Relaxed point defects in IrBi3O9Ga2 (P-3)

Each is one defect in a periodic cell, named by the atoms that it adds and removes. Nearby atoms may have rearranged, and its site needn't be the most stable one. Unless it was free, the lattice is the bulk crystal's, which may come from another functional.

Bi in place of one O atom (Bi25Ga16Ir8O71, charge -2, atomic moments summing to 0.7 μB), loosely relaxed in r2SCAN+rVV10:
120
Lattice="10.37 0 0 5.185 8.9807 0 0 0 18.7765" pbc="T T T"
O 9.856 7.84 0.122
Ir 2.581 1.219 0.218
Ir 5.125 2.959 0.223
Ir 10.455 2.96 0.169
O 7.277 5.67 0.161
O 4.491 7.737 0.52
O 12.144 6.065 0.75
O 12.366 8.894 0.897
O 9.803 4.682 1.112
O 6.908 2.825 1.169
O 9.339 1.719 1.264
O 4.66 4.667 1.251
O 4.261 1.532 1.452
O 1.542 2.368 1.552
Bi 2.552 4.352 1.766
Bi 7.863 4.617 2.05
Bi 7.479 7.967 2.189
Bi 10.573 8.805 2.166
Bi 14.98 8.873 2.345
Bi 2.523 1.594 4.266
Bi 7.667 1.574 4.277
Bi 5.097 5.947 4.295
Bi 10.34 5.984 4.296
O 11.027 1.509 5.303
O 3.505 3.198 5.348
O 8.658 3.156 5.342
O 6.096 4.389 5.311
O 11.272 4.382 5.327
O 8.47 6.02 5.285
O 13.602 6.03 5.313
O 6.018 7.595 5.28
O 11.213 7.624 5.31
O 8.633 8.955 5.335
O 5.848 1.533 5.36
O 13.783 8.953 5.358
Ga 7.714 7.528 6.316
Ga 5.103 0.042 6.399
Ga 10.293 0.03 6.366
Ga 5.134 3.036 6.396
Ga 10.32 3.011 6.367
Ga 7.745 4.523 6.394
Ga 12.919 4.526 6.412
Ga 12.886 7.528 6.361
O 7.034 6.031 7.447
O 4.43 1.544 7.531
O 9.628 1.534 7.51
O 11.968 3.146 7.493
O 6.78 3.173 7.513
O 4.212 4.414 7.516
O 9.395 4.392 7.495
O 12.201 6.027 7.492
O 9.346 7.654 7.469
O 14.541 7.656 7.47
O 6.759 8.842 7.459
O 11.938 8.85 7.505
Bi 2.519 1.489 8.427
Bi 7.723 1.512 8.431
Bi 10.313 6.041 8.436
Bi 5.166 6.056 8.427
Bi 5.162 3.015 10.418
Bi 10.374 3.017 10.415
Bi 7.772 7.495 10.425
Bi 12.978 7.471 10.425
O 3.529 0.149 11.379
O 8.72 0.136 11.382
O 0.938 1.384 11.387
O 6.125 1.385 11.376
O 3.293 2.998 11.413
O 8.489 2.993 11.378
O 6.114 4.634 11.402
O 11.315 4.638 11.404
O 3.544 5.858 11.432
O 8.728 5.866 11.385
O 5.896 7.48 11.397
O 11.093 7.481 11.379
Ga 0.005 0.005 12.47
Ga 5.19 0.007 12.453
Ga 2.582 1.504 12.504
Ga 7.78 1.493 12.478
Ga 2.595 4.493 12.502
Ga 7.779 4.499 12.455
Ga 5.193 5.993 12.531
Ga 10.383 5.996 12.501
O 1.658 0.128 13.541
O 6.839 0.124 13.537
O 7.077 2.997 13.545
O 9.426 4.621 13.548
O 9.666 7.496 13.535
O 4.254 1.373 13.55
O 9.435 1.379 13.558
O 1.852 3.004 13.587
O 4.261 4.596 13.597
O 6.865 5.86 13.571
O 12.036 5.856 13.592
O 4.481 7.498 13.577
Bi 5.225 2.961 14.552
Bi 10.336 3.013 14.563
Bi 7.809 7.491 14.55
Bi 12.963 7.491 14.579
Bi 0.064 0.053 16.566
Bi 2.743 4.254 16.648
Bi 10.436 8.917 16.697
Bi 7.683 4.562 16.805
O 8.97 6.323 16.963
O 11.547 7.045 17.075
O 6.207 7.169 17.159
O 8.41 0.141 17.276
O 3.182 0.261 17.309
O 3.617 6.114 17.257
O 5.588 4.267 17.531
O 11.167 4.263 17.506
O 6.029 1.61 17.715
O 8.822 3.034 17.704
O 0.905 1.442 17.896
Ir 7.92 7.57 18.292
Ir 10.49 5.98 18.354
Ir 13.057 7.493 18.382
O 3.176 3.181 18.459
Ir 5.269 5.98 18.498
Ir 7.816 1.547 18.697
